Relaxed point defects in Cs2SnMg3P4 (Ibam)

Each is one defect in a periodic cell, named by the atoms that it adds and removes. Nearby atoms may have rearranged, and its site needn't be the most stable one. Unless it was free, the lattice is the bulk crystal's, which may come from another functional.

One P vacancy (Cs12Mg18P23Sn6, charge +3), relaxed in r2SCAN:
59
Lattice="0 12.3268 0 9.2472 6.1634 -7.4736 -9.2472 6.1634 -7.4736" pbc="T T T"
P 1.594 20.008 -12.711
P -1.424 10.856 -12.609
P -1.571 16.921 -12.616
Mg -3.147 12.341 -11.295
Mg -3.161 15.357 -11.288
Mg 0.011 18.513 -11.311
Sn 3.082 18.516 -11.305
Mg 0.018 21.455 -11.281
Mg 3.076 21.574 -11.295
Mg -3.098 9.273 -11.177
Sn -3.07 18.482 -11.217
Sn -0.145 12.147 -10.965
Mg 3.301 15.523 -10.999
Mg -0.181 15.633 -10.958
Mg 3.237 12.166 -10.889
P 1.61 16.945 -9.851
P 4.517 20.003 -9.856
P -4.645 10.846 -9.833
P 1.489 10.768 -9.755
P -1.481 13.842 -9.8
P 4.682 13.848 -9.781
P -4.544 16.96 -9.822
P -1.542 20 -9.847
Cs -4.527 7.695 -7.578
Cs 7.531 7.709 -7.616
Cs -7.718 10.906 -7.597
Cs -7.655 16.858 -7.619
Cs -4.6 13.838 -7.498
Cs 7.707 13.824 -7.509
Cs 1.511 7.641 -7.446
Cs -1.582 10.789 -7.369
Cs 4.626 10.798 -7.386
Cs -1.545 17 -7.394
Cs 4.635 16.976 -7.427
Cs 1.57 13.868 -7.349
P -1.583 7.692 -5.175
P 4.551 7.679 -5.195
P -4.69 10.779 -5.175
P 1.593 4.639 -5.145
P -4.659 4.733 -5.13
P 1.484 10.836 -5.144
P 4.706 13.845 -5.132
P -1.499 13.855 -5.141
Sn -3.045 6.187 -3.787
Sn 3.068 6.169 -3.767
Mg -3.006 9.313 -3.78
Mg 3.069 9.302 -3.765
Mg -3.106 15.373 -3.759
Mg -0.007 3.141 -3.733
Mg 0.01 6.169 -3.749
Mg 0.021 9.204 -3.748
Mg -3.081 12.332 -3.749
Sn 0.001 12.345 -3.729
Mg 3.084 12.334 -3.722
Mg 3.079 15.362 -3.728
P -1.631 4.668 -2.358
P 1.605 7.685 -2.354
P -1.493 10.816 -2.34
P 1.485 13.852 -2.303

One Mg vacancy (Cs12Mg17P24Sn6, charge -1, atomic moments summing to 0.5 μB), relaxed in r2SCAN:
59
Lattice="0 12.3268 0 9.2472 6.1634 -7.4736 -9.2472 6.1634 -7.4736" pbc="T T T"
P 1.424 13.922 -12.681
P -1.447 10.815 -12.604
P -1.627 16.992 -12.623
P 1.588 20.019 -12.602
Mg -0.01 15.472 -11.258
Mg -3.065 9.307 -11.229
Mg 3.082 9.452 -11.213
Mg -3.015 12.326 -11.212
Sn 0.15 12.326 -11.214
Mg 3.088 15.203 -11.21
Mg -3.069 15.352 -11.199
Sn -3.095 18.496 -11.212
Mg -0.004 18.496 -11.214
Sn 3.085 18.491 -11.223
Mg -0.01 21.516 -11.163
P -4.668 10.813 -9.816
P -1.446 13.844 -9.826
P -4.58 16.972 -9.811
P 1.592 16.97 -9.83
P -1.625 19.99 -9.798
P 4.577 20.015 -9.832
P 1.424 10.743 -9.736
P 4.746 13.912 -9.731
Cs 4.582 10.852 -7.56
Cs 1.587 13.805 -7.56
Cs 1.53 7.688 -7.506
Cs 7.643 7.688 -7.477
Cs -1.605 10.798 -7.474
Cs 7.774 13.86 -7.473
Cs -1.474 16.968 -7.477
Cs 4.639 16.968 -7.506
Cs -4.661 7.653 -7.392
Cs -7.713 10.822 -7.45
Cs -4.614 13.833 -7.45
Cs -7.663 17.006 -7.391
P -4.502 4.571 -5.21
P 1.59 4.654 -5.13
P -1.632 7.677 -5.13
P 4.578 7.677 -5.129
P -4.665 10.798 -5.129
P 1.5 10.805 -5.148
P -1.451 13.828 -5.15
P 4.671 13.853 -5.148
Mg -0.013 9.186 -3.757
Mg -3.067 15.349 -3.786
Mg -0.009 3.142 -3.725
Sn -3.23 6.168 -3.74
Mg -0.064 6.167 -3.739
Sn 3.084 6.165 -3.734
Mg -3.068 9.302 -3.687
Mg 3.082 9.293 -3.737
Mg -3.074 12.324 -3.741
Sn 0.019 12.324 -3.738
Mg 3.085 12.329 -3.746
Mg 3.086 15.365 -3.739
P -1.633 4.65 -2.353
P 1.589 7.68 -2.341
P -1.452 10.829 -2.326
P 1.503 13.849 -2.338

One Sn vacancy (Cs12Mg18P24Sn5, charge -4), relaxed in r2SCAN:
59
Lattice="0 12.3268 0 9.2472 6.1634 -7.4736 -9.2472 6.1634 -7.4736" pbc="T T T"
P -1.591 10.669 -12.791
P 1.592 13.983 -12.79
P -1.633 16.962 -12.568
P 1.635 20.017 -12.568
Mg 3.082 15.359 -11.404
Mg -3.082 21.621 -11.405
Mg 0.002 9.517 -11.21
Mg -2.616 12.329 -11.207
Mg 2.618 12.322 -11.209
Mg -0.001 15.136 -11.21
Sn -3.122 18.494 -11.213
Mg 0 18.49 -11.212
Sn 3.124 18.485 -11.213
Mg 3.085 9.285 -11.019
Mg -3.085 15.367 -11.02
P 1.634 16.958 -9.855
P -1.634 20.023 -9.855
P -4.634 10.768 -9.844
P 4.636 13.889 -9.844
P -4.678 17.05 -9.771
P 4.68 19.93 -9.771
P 1.597 10.658 -9.626
P -1.596 13.995 -9.626
Cs -1.488 10.877 -7.642
Cs 1.489 13.776 -7.643
Cs 1.538 7.676 -7.537
Cs 4.585 10.793 -7.495
Cs -4.584 13.861 -7.494
Cs -1.538 16.977 -7.537
Cs -4.66 7.712 -7.448
Cs -7.718 10.81 -7.408
Cs 7.72 13.844 -7.408
Cs 4.662 16.941 -7.448
Cs 7.746 7.612 -7.308
Cs -7.744 17.042 -7.309
P -4.57 10.875 -5.184
P 4.571 13.778 -5.184
P -4.613 4.599 -5.102
P 1.612 4.665 -5.122
P -1.613 7.661 -5.122
P 4.614 7.726 -5.104
P 1.455 10.794 -5.142
P -1.454 13.859 -5.142
Mg 0.001 3.151 -3.738
Sn -3.191 6.161 -3.736
Mg 0 6.163 -3.732
Sn 3.191 6.167 -3.737
Mg -0.001 9.175 -3.739
Mg -3.088 9.3 -3.737
Mg 3.088 9.307 -3.735
Mg -3.037 12.322 -3.743
Sn 0.001 12.327 -3.733
Mg 3.038 12.331 -3.743
Mg -3.087 15.347 -3.734
Mg 3.089 15.354 -3.737
P -1.615 4.661 -2.349
P 1.615 7.667 -2.349
P -1.458 10.792 -2.333
P 1.46 13.862 -2.333

One Sn vacancy (Cs12Mg18P24Sn5, charge -3, atomic moments summing to 0.4 μB), relaxed in r2SCAN:
59
Lattice="0 12.3268 0 9.2472 6.1634 -7.4736 -9.2472 6.1634 -7.4736" pbc="T T T"
P -1.564 10.692 -12.723
P 1.564 13.96 -12.723
P -1.625 16.975 -12.585
P 1.627 20.005 -12.585
Mg 3.085 15.362 -11.354
Mg -3.085 21.617 -11.354
Mg 0.003 9.4 -11.211
Mg -2.741 12.333 -11.209
Mg 2.742 12.32 -11.209
Mg -0.001 15.254 -11.212
Sn -3.114 18.496 -11.212
Mg 0.001 18.49 -11.211
Sn 3.116 18.485 -11.212
Mg 3.088 9.28 -11.066
Mg -3.088 15.374 -11.068
P -4.645 10.781 -9.834
P 4.646 13.872 -9.835
P -4.657 17.036 -9.781
P 1.627 16.969 -9.836
P 4.658 19.945 -9.781
P -1.625 20.012 -9.836
P 1.569 10.678 -9.692
P -1.568 13.976 -9.693
Cs -1.496 10.868 -7.638
Cs 1.497 13.786 -7.638
Cs 1.53 7.675 -7.524
Cs 4.59 10.799 -7.497
Cs -4.59 13.855 -7.497
Cs -1.53 16.979 -7.524
Cs -4.649 7.704 -7.445
Cs -7.72 10.81 -7.419
Cs 7.721 13.843 -7.418
Cs 4.651 16.949 -7.445
Cs 7.737 7.621 -7.314
Cs -7.736 17.032 -7.314
P 1.462 10.797 -5.15
P -4.592 10.861 -5.172
P 4.593 13.792 -5.173
P -4.604 4.615 -5.109
P 1.61 4.66 -5.126
P -1.609 7.666 -5.126
P 4.604 7.711 -5.112
P -1.46 13.857 -5.15
Mg 0 3.148 -3.739
Sn -3.164 6.161 -3.736
Mg 0 6.163 -3.732
Sn 3.165 6.166 -3.736
Mg 0.001 9.179 -3.739
Mg -3.085 9.298 -3.733
Mg 3.086 9.304 -3.738
Mg -3.044 12.323 -3.743
Sn 0.001 12.327 -3.739
Mg 3.045 12.331 -3.743
Mg -3.085 15.349 -3.738
Mg 3.087 15.355 -3.733
P -1.612 4.655 -2.344
P 1.612 7.672 -2.344
P -1.46 10.798 -2.33
P 1.462 13.855 -2.331

One interstitial P atom (Cs12Mg18P25Sn6, charge +1), relaxed in r2SCAN:
61
Lattice="0 12.3268 0 9.2472 6.1634 -7.4736 -9.2472 6.1634 -7.4736" pbc="T T T"
P -1.444 10.807 -12.666
P -1.526 17.047 -12.674
P 1.574 13.849 -12.535
P 1.669 20.034 -12.482
Mg -3.091 12.33 -11.392
Mg -3.055 15.411 -11.426
Mg -3.072 9.314 -11.257
Sn -3.067 18.502 -11.251
Mg -0.024 9.22 -11.164
Sn -0.012 12.341 -11.227
Mg 0 15.484 -11.237
Mg -0.01 18.508 -11.164
Mg 3.009 9.378 -11.064
Mg 3.091 12.342 -11.109
Mg 3.09 15.366 -11.125
Sn 3.031 18.46 -11.03
P -4.687 10.885 -9.949
P -1.595 13.873 -9.949
P -4.571 16.911 -9.947
P 4.714 13.847 -9.766
P -1.64 20.022 -9.8
P 1.409 10.872 -9.729
P 1.521 16.938 -9.723
P 4.45 20.121 -9.505
P 5.269 7.426 -7.476
Cs -4.675 7.643 -7.475
Cs 1.316 7.7 -7.476
Cs 8.433 7.751 -7.475
Cs -1.651 10.851 -7.476
Cs -7.62 10.958 -7.475
Cs 4.654 10.994 -7.475
Cs 1.416 13.826 -7.475
Cs -4.562 13.869 -7.476
Cs 7.778 13.877 -7.475
Cs 4.556 16.519 -7.475
Cs -7.601 16.879 -7.476
Cs -1.598 16.952 -7.475
P 4.45 7.792 -5.447
P 1.521 4.612 -5.228
P -1.64 7.696 -5.151
P 1.409 10.872 -5.221
P 4.715 13.847 -5.184
P -4.571 4.584 -5.004
P -4.687 10.885 -5.001
P -1.595 13.874 -5.001
Sn 3.031 6.133 -3.921
Mg 3.01 9.378 -3.887
Mg -0.01 6.183 -3.788
Mg -0.024 9.22 -3.787
Mg 3.092 12.342 -3.842
Mg 3.091 15.366 -3.826
Mg 0 3.158 -3.713
Sn -3.067 6.176 -3.701
Mg -3.072 9.314 -3.693
Sn -0.011 12.342 -3.723
Mg -3.091 12.33 -3.559
Mg -3.054 3.085 -3.525
P 1.669 7.709 -2.469
P 1.575 13.85 -2.416
P -1.526 4.723 -2.277
P -1.444 10.807 -2.285

One interstitial P atom (Cs12Mg18P25Sn6, charge +3), loosely relaxed in r2SCAN:
61
Lattice="0 12.3268 0 9.2472 6.1634 -7.4736 -9.2472 6.1634 -7.4736" pbc="T T T"
P -1.53 17.058 -12.694
P -1.427 10.76 -12.649
P 1.537 13.827 -12.625
P 1.673 20.038 -12.447
Mg -3.034 12.263 -11.361
Mg -3.013 15.435 -11.389
Mg 0.004 15.458 -11.316
Sn -3.092 18.5 -11.271
Mg -3.075 9.292 -11.246
Sn 0.02 12.317 -11.247
Mg 3.08 15.326 -11.193
Sn 2.984 18.378 -11.157
Mg -0.017 9.212 -11.112
Mg 3.07 12.322 -11.138
Mg -0.04 18.499 -11.146
Mg 3.06 9.33 -10.965
P -1.575 13.859 -9.972
P -4.584 16.879 -9.984
P -4.668 10.89 -9.898
P 4.678 13.894 -9.807
P 1.544 16.916 -9.761
P -1.675 19.994 -9.805
P 1.427 10.863 -9.706
P 4.61 19.938 -9.461
Cs 0.892 7.542 -7.474
Cs -4.655 7.599 -7.474
Cs 7.902 7.654 -7.475
P 4.094 8.287 -7.476
Cs -7.697 10.827 -7.475
Cs -1.633 10.913 -7.475
Cs 4.831 11.456 -7.473
Cs 1.444 13.845 -7.475
Cs -4.636 13.867 -7.475
Cs 7.909 13.947 -7.475
Cs 4.648 16.748 -7.475
Cs -1.685 16.827 -7.475
Cs -7.604 16.966 -7.475
P 4.609 7.611 -5.491
P 1.544 4.589 -5.189
P 1.428 10.864 -5.242
P -1.675 7.669 -5.144
P -4.668 10.89 -5.052
P 4.678 13.895 -5.143
P -4.584 4.551 -4.966
P -1.574 13.859 -4.978
Mg 3.06 9.33 -3.985
Sn 2.984 6.051 -3.792
Mg -0.04 6.173 -3.804
Mg -0.017 9.213 -3.838
Mg 3.071 12.323 -3.811
Mg 3.08 15.326 -3.757
Sn -3.092 6.173 -3.68
Mg -3.075 9.292 -3.702
Sn 0.021 12.318 -3.702
Mg -3.012 3.108 -3.561
Mg 0.004 3.132 -3.633
Mg -3.034 12.263 -3.589
P 1.674 7.712 -2.502
P -1.531 4.733 -2.256
P -1.426 10.761 -2.3
P 1.537 13.828 -2.323

One interstitial P atom (Cs12Mg18P25Sn6, charge -1), relaxed in r2SCAN:
61
Lattice="0 12.3268 0 9.2472 6.1634 -7.4736 -9.2472 6.1634 -7.4736" pbc="T T T"
P 1.285 15.03 -13.307
P 1.71 13.057 -12.616
P -1.666 17.042 -12.582
P -1.536 10.68 -12.55
P 1.604 19.97 -12.545
Mg 3.019 15.309 -11.46
Mg -0.027 15.502 -11.256
Mg -3.119 9.269 -11.15
Mg -3.071 12.31 -11.244
Mg -3.089 15.364 -11.223
Mg -0.007 18.441 -11.156
Sn 3.108 18.414 -11.174
Sn -3.131 18.504 -11.173
Mg 3.083 9.21 -11.132
Sn -0.008 12.13 -11.106
Mg -0.019 21.422 -11.136
Mg 3.187 12.158 -10.878
P -1.448 13.837 -9.872
P -4.694 10.854 -9.807
P 4.698 13.905 -9.817
P -4.615 16.95 -9.803
P 1.623 16.892 -9.768
P 4.589 19.942 -9.744
P -1.631 19.967 -9.731
P 1.478 10.638 -9.636
Cs -7.632 11.355 -7.694
Cs -7.722 16.752 -7.57
Cs 1.528 7.606 -7.475
Cs 7.762 7.632 -7.459
Cs -1.59 10.771 -7.453
Cs 1.552 13.882 -7.479
Cs -1.562 16.998 -7.451
Cs 4.678 16.956 -7.475
Cs -4.821 7.669 -7.418
Cs 4.641 10.773 -7.409
Cs 7.646 13.837 -7.421
Cs -4.492 13.898 -7.43
P -1.615 7.677 -5.172
P 4.596 7.677 -5.184
P 1.489 10.84 -5.207
P -4.586 10.878 -5.159
P 1.584 4.653 -5.136
P -1.469 13.891 -5.114
P 4.628 13.862 -5.11
P -4.524 4.563 -5.021
Mg -0.004 6.19 -3.769
Sn 3.095 6.185 -3.785
Mg -0.006 9.221 -3.828
Mg -3.084 9.324 -3.76
Mg 3.09 9.327 -3.82
Sn 0.02 12.342 -3.761
Mg 0.007 3.155 -3.69
Sn -3.063 6.173 -3.714
Mg -3.05 12.343 -3.72
Mg 3.059 12.338 -3.736
Mg 3.06 15.369 -3.712
Mg -3.053 3.02 -3.635
P 1.605 7.755 -2.45
P -1.449 10.797 -2.362
P -1.559 4.698 -2.283
P 1.478 13.833 -2.327

One interstitial P atom (Cs12Mg18P25Sn6, charge -3), loosely relaxed in r2SCAN:
61
Lattice="0 12.3268 0 9.2472 6.1634 -7.4736 -9.2472 6.1634 -7.4736" pbc="T T T"
P -1.844 10.83 -12.659
P 1.507 14.122 -12.698
P -1.65 17.005 -12.568
P 1.645 19.715 -12.537
P 1.627 10.571 -12.135
Mg 3.135 12.331 -11.378
Mg -0.139 21.461 -11.333
Mg -3.204 9.364 -11.231
Sn -0.008 12.331 -11.208
Mg 3.087 15.33 -11.234
Sn -3.157 18.546 -11.238
Mg 3.301 21.356 -11.229
Mg -3.093 12.427 -11.146
Mg -0.068 15.413 -11.141
Mg -3.184 15.466 -11.127
Sn 3.114 18.306 -11.145
Mg 0.008 18.412 -11.105
P 1.759 10.457 -9.849
P 4.737 13.814 -9.849
P -4.721 17.119 -9.808
P 4.738 19.837 -9.789
P -1.666 20.028 -9.83
P -4.772 10.832 -9.741
P -1.773 14.096 -9.68
P 1.607 16.871 -9.659
Cs 1.49 13.738 -7.669
Cs -7.742 17.164 -7.745
Cs -1.549 10.866 -7.644
Cs 1.571 7.666 -7.538
Cs 4.613 10.801 -7.536
Cs 4.632 16.94 -7.468
Cs -1.543 16.976 -7.494
Cs -4.675 7.702 -7.416
Cs 7.679 7.672 -7.367
Cs -7.737 10.826 -7.401
Cs -4.644 13.907 -7.436
Cs 7.775 13.906 -7.39
P -1.503 7.684 -5.159
P -4.576 10.743 -5.156
P 1.475 10.832 -5.221
P -1.45 13.882 -5.175
P 4.585 13.88 -5.191
P -4.335 4.617 -5.107
P 1.6 4.699 -5.144
P 4.504 7.767 -5.136
Mg 0.024 3.174 -3.754
Mg 0.025 9.21 -3.794
Mg -3.034 9.259 -3.763
Mg 3.047 9.367 -3.754
Mg -3.028 12.279 -3.81
Sn 0.004 12.35 -3.794
Mg 3.029 12.393 -3.814
Sn -2.957 6.13 -3.721
Mg 0.049 6.194 -3.704
Sn 3.086 6.218 -3.721
Mg -2.967 15.334 -3.653
Mg 3.045 15.404 -3.743
P -1.43 10.798 -2.378
P 1.454 13.883 -2.371
P 1.596 7.747 -2.321
P -1.479 4.647 -2.241

One interstitial P atom (Cs12Mg18P25Sn6, charge +2, atomic moments summing to 0.5 μB), loosely relaxed in r2SCAN:
61
Lattice="0 12.3268 0 9.2472 6.1634 -7.4736 -9.2472 6.1634 -7.4736" pbc="T T T"
P -1.538 17.047 -12.692
P -1.434 10.762 -12.646
P 1.528 13.826 -12.628
P 1.673 20.028 -12.452
Mg -3.026 15.41 -11.401
Mg -3.033 12.265 -11.329
Mg 0.003 15.46 -11.294
Sn -3.091 18.496 -11.27
Mg -3.079 9.297 -11.233
Sn 0.016 12.318 -11.246
Mg 3.071 15.339 -11.205
Mg -0.028 18.491 -11.163
Mg -0.013 9.205 -11.125
Mg 3.071 12.325 -11.145
Sn 3.012 18.404 -11.098
Mg 3.056 9.323 -10.99
P -1.565 13.86 -9.952
P -4.579 16.881 -9.977
P -4.679 10.888 -9.895
P 4.674 13.901 -9.815
P 1.535 16.911 -9.755
P -1.668 19.99 -9.808
P 1.431 10.861 -9.716
P 4.616 19.923 -9.506
Cs -4.652 7.605 -7.475
Cs 0.906 7.554 -7.475
Cs 7.884 7.667 -7.475
P 4.135 8.288 -7.475
Cs -7.693 10.838 -7.475
Cs -1.627 10.91 -7.475
Cs 4.811 11.487 -7.474
Cs 1.454 13.848 -7.475
Cs -4.644 13.856 -7.475
Cs 7.899 13.938 -7.475
Cs -1.671 16.831 -7.475
Cs 4.637 16.758 -7.475
Cs -7.618 16.971 -7.475
P 4.614 7.596 -5.444
P 1.535 4.584 -5.196
P 1.431 10.862 -5.233
P -1.669 7.664 -5.141
P -4.679 10.888 -5.055
P 4.674 13.901 -5.135
P -4.578 4.554 -4.973
P -1.564 13.86 -4.997
Mg 3.056 9.323 -3.96
Sn 3.011 6.077 -3.851
Mg -0.028 6.164 -3.788
Mg -0.013 9.205 -3.824
Mg 3.071 12.326 -3.805
Mg 0.004 3.134 -3.655
Sn -3.091 6.17 -3.68
Mg -3.079 9.297 -3.716
Sn 0.017 12.319 -3.702
Mg 3.07 15.339 -3.745
Mg -3.033 12.265 -3.621
Mg -3.024 3.084 -3.549
P 1.673 7.701 -2.499
P -1.538 4.722 -2.257
P -1.434 10.763 -2.303
P 1.528 13.827 -2.32

One interstitial P atom (Cs12Mg18P25Sn6, charge -2, atomic moments summing to 0.5 μB), loosely relaxed in r2SCAN:
61
Lattice="0 12.3268 0 9.2472 6.1634 -7.4736 -9.2472 6.1634 -7.4736" pbc="T T T"
P -1.876 10.828 -12.655
P 1.51 14.129 -12.689
P -1.606 17.003 -12.557
P 1.664 19.798 -12.496
P 1.544 10.587 -12.224
Mg 3.114 12.329 -11.387
Sn -0.073 12.381 -11.447
Mg -0.175 21.468 -11.318
Mg -3.213 9.344 -11.176
Mg 3.103 15.338 -11.191
Mg -3.111 15.407 -11.155
Sn -3.121 18.528 -11.228
Mg 3.244 21.449 -11.176
Mg -3.151 12.371 -11.142
Mg -0.002 15.471 -11.144
Sn 3.12 18.335 -11.139
Mg 0.029 18.448 -11.083
P 1.58 10.644 -9.908
P 4.724 13.806 -9.837
P -1.593 13.93 -9.784
P -4.641 17.052 -9.81
P 4.699 19.883 -9.778
P -1.659 20.028 -9.804
P -4.785 10.826 -9.717
P 1.618 16.895 -9.648
Cs -7.695 17.107 -7.837
Cs -1.569 10.83 -7.573
Cs 1.542 13.781 -7.608
Cs 1.565 7.68 -7.52
Cs 4.626 10.819 -7.519
Cs 4.633 16.947 -7.467
Cs -1.534 16.962 -7.479
Cs -4.67 7.689 -7.416
Cs 7.662 7.682 -7.437
Cs -7.74 10.85 -7.388
Cs -4.65 13.88 -7.415
Cs 7.773 13.902 -7.41
P -1.517 7.673 -5.152
P 1.499 10.824 -5.211
P -1.459 13.875 -5.174
P 4.616 13.869 -5.164
P -4.372 4.62 -5.094
P 1.595 4.686 -5.144
P 4.521 7.739 -5.124
P -4.591 10.745 -5.136
Mg 0.027 9.204 -3.797
Mg -3.037 9.256 -3.752
Mg 3.076 9.345 -3.754
Mg -3.038 12.289 -3.788
Sn 0.011 12.343 -3.804
Mg 3.062 12.368 -3.793
Mg 0.019 3.164 -3.746
Sn -2.974 6.129 -3.711
Mg 0.037 6.182 -3.701
Sn 3.069 6.201 -3.717
Mg -2.988 15.335 -3.662
Mg 3.043 15.393 -3.739
P -1.432 10.803 -2.382
P 1.467 13.864 -2.374
P 1.597 7.737 -2.323
P -1.493 4.64 -2.243

One interstitial Cs atom (Cs13Mg18P24Sn6, charge +1), loosely relaxed in r2SCAN:
61
Lattice="0 12.3268 0 9.2472 6.1634 -7.4736 -9.2472 6.1634 -7.4736" pbc="T T T"
P 1.471 13.824 -12.689
P -1.517 10.791 -12.595
P -1.588 16.951 -12.57
P 1.587 19.984 -12.645
Sn -0.008 12.329 -11.273
Mg 3.084 12.324 -11.274
Mg 3.087 15.338 -11.333
Sn 3.091 18.445 -11.289
Mg 3.088 21.602 -11.295
Mg -3.072 15.333 -11.173
Mg 0.015 15.425 -11.226
Sn -3.077 18.473 -11.163
Mg 0.011 18.462 -11.236
Mg -0.001 21.497 -11.218
Mg -3.08 9.298 -11.144
Mg -3.071 12.292 -11.124
P 1.481 10.828 -9.896
P 4.674 13.88 -9.917
P 1.634 16.909 -9.884
P 4.591 19.943 -9.921
P -1.447 13.819 -9.8
P -4.562 16.958 -9.768
P -1.577 19.976 -9.802
P -4.67 10.792 -9.708
Cs 0.838 6.872 -7.477
Cs 7.659 7.629 -7.474
Cs -4.593 7.701 -7.475
Cs 3.125 9.338 -7.474
Cs -7.776 10.756 -7.475
Cs -1.526 10.828 -7.475
Cs 5.48 11.748 -7.475
Cs -4.69 13.748 -7.474
Cs 1.581 13.839 -7.475
Cs 8.078 14.189 -7.474
Cs -1.787 16.637 -7.475
Cs 4.652 16.944 -7.475
Cs -7.565 17.064 -7.474
P -4.563 4.631 -5.182
P -4.67 10.792 -5.242
P 1.635 4.582 -5.065
P -1.578 7.649 -5.148
P 1.481 10.828 -5.053
P -1.448 13.819 -5.149
P 4.591 7.616 -5.028
P 4.675 13.88 -5.033
Sn -3.078 6.147 -3.786
Mg -3.081 9.298 -3.805
Mg -3.072 12.292 -3.825
Mg -3.072 15.333 -3.776
Mg 0.016 3.098 -3.723
Mg 0.012 6.135 -3.714
Sn 3.091 6.117 -3.661
Mg -0.001 9.17 -3.732
Mg 3.088 9.275 -3.653
Sn -0.007 12.329 -3.676
Mg 3.085 12.324 -3.676
Mg 3.088 3.01 -3.617
P -1.587 4.625 -2.38
P -1.517 10.791 -2.355
P 1.586 7.657 -2.304
P 1.472 13.824 -2.261

One interstitial Mg atom (Cs12Mg19P24Sn6, charge +2), relaxed in r2SCAN:
61
Lattice="0 12.3268 0 9.2472 6.1634 -7.4736 -9.2472 6.1634 -7.4736" pbc="T T T"
Mg 0.009 12.332 -14.925
P -1.38 10.931 -12.88
P 1.383 13.718 -12.88
P -1.656 17.015 -12.668
P 1.657 19.959 -12.667
Mg 3.084 15.332 -11.366
Mg -0.048 15.448 -11.372
Mg 0.049 21.529 -11.373
Mg -3.081 21.643 -11.366
Mg 3.06 12.278 -11.329
Mg -3.058 12.369 -11.33
Mg 0.001 18.487 -11.28
Mg 3.098 9.269 -11.232
Sn 0.001 12.325 -11.248
Mg -3.097 15.378 -11.233
Sn -3.097 18.518 -11.222
Sn 3.099 18.456 -11.223
P -4.547 10.817 -9.854
P 1.467 10.801 -9.888
P -1.465 13.849 -9.887
P 4.551 13.83 -9.857
P 1.567 16.882 -9.941
P -1.565 20.093 -9.941
P -4.503 16.966 -9.783
P 4.504 20.008 -9.783
Cs 1.488 7.646 -7.461
Cs -4.505 7.719 -7.462
Cs 6.978 8.279 -7.464
Cs -1.455 10.731 -7.464
Cs -7.679 10.853 -7.462
Cs 4.299 11.049 -7.463
Cs -4.295 13.597 -7.462
Cs 7.681 13.794 -7.463
Cs 1.457 13.917 -7.463
Cs -6.98 16.366 -7.466
Cs 4.508 16.928 -7.463
Cs -1.486 17.002 -7.46
P -4.503 4.639 -5.143
P 4.504 7.681 -5.143
P -4.549 10.818 -5.07
P 4.55 13.83 -5.068
P 1.567 4.555 -4.983
P -1.565 7.764 -4.983
P 1.467 10.8 -5.037
P -1.464 13.847 -5.037
Mg -3.096 3.052 -3.693
Sn 3.099 6.128 -3.702
Sn -3.096 6.189 -3.701
Mg 3.098 9.269 -3.693
Sn 0.001 12.323 -3.674
Mg 3.083 3.004 -3.558
Mg -0.046 3.118 -3.55
Mg 0 6.159 -3.645
Mg 0.047 9.202 -3.55
Mg -3.08 9.318 -3.559
Mg 3.058 12.28 -3.593
Mg -3.057 12.367 -3.594
P -1.655 4.687 -2.254
P 1.658 7.63 -2.258
P -1.384 10.928 -2.046
P 1.385 13.72 -2.046

One interstitial Sn atom (Cs12Mg18P24Sn7, charge +2), loosely relaxed in r2SCAN:
61
Lattice="0 12.3268 0 9.2472 6.1634 -7.4736 -9.2472 6.1634 -7.4736" pbc="T T T"
P -1.459 10.804 -12.646
P 1.524 13.857 -12.594
P -1.529 16.993 -12.639
P 1.64 20.013 -12.546
Mg -3.091 9.28 -11.254
Mg -3.045 12.282 -11.251
Mg -3.016 15.386 -11.294
Sn -3.086 18.46 -11.263
Sn 0.008 12.339 -11.238
Mg 3.077 12.32 -11.183
Mg 3.092 15.35 -11.153
Mg 0.033 15.476 -11.21
Mg 0.005 18.496 -11.16
Sn 3.064 18.461 -11.167
Mg -0.023 21.533 -11.208
Mg 3.033 9.326 -11.137
P -4.674 10.835 -9.875
P -1.524 13.855 -9.875
P -4.571 16.902 -9.9
P -1.669 19.997 -9.855
P 1.438 10.837 -9.78
P 4.678 13.805 -9.784
P 1.613 16.99 -9.728
P 4.61 20.007 -9.679
Sn 3.559 6.829 -7.477
Cs -4.643 7.622 -7.475
Cs 7.839 7.721 -7.476
Cs 0.59 8.213 -7.476
Cs -7.618 10.748 -7.476
Cs 4.656 10.942 -7.476
Cs -1.815 11.111 -7.475
Cs 8.032 13.675 -7.477
Cs 1.522 13.836 -7.476
Cs -4.693 13.934 -7.476
Cs 5.155 16.255 -7.476
Cs -1.544 16.907 -7.476
Cs -7.673 17.007 -7.476
P 4.61 7.679 -5.273
P 1.612 4.663 -5.224
P 1.438 10.837 -5.172
P 4.679 13.804 -5.167
P -4.57 4.575 -5.051
P -1.67 7.67 -5.096
P -4.674 10.835 -5.078
P -1.525 13.854 -5.078
Sn 3.063 6.135 -3.786
Mg 0.005 6.169 -3.792
Mg 3.032 9.326 -3.814
Mg 3.077 12.321 -3.767
Mg 3.092 15.35 -3.8
Mg -3.015 3.059 -3.659
Mg 0.032 3.148 -3.742
Sn -3.087 6.133 -3.687
Mg -0.024 9.206 -3.744
Mg -3.091 9.281 -3.697
Mg -3.045 12.283 -3.7
Sn 0.009 12.339 -3.712
P 1.638 7.687 -2.406
P 1.525 13.858 -2.357
P -1.528 4.666 -2.314
P -1.459 10.804 -2.305
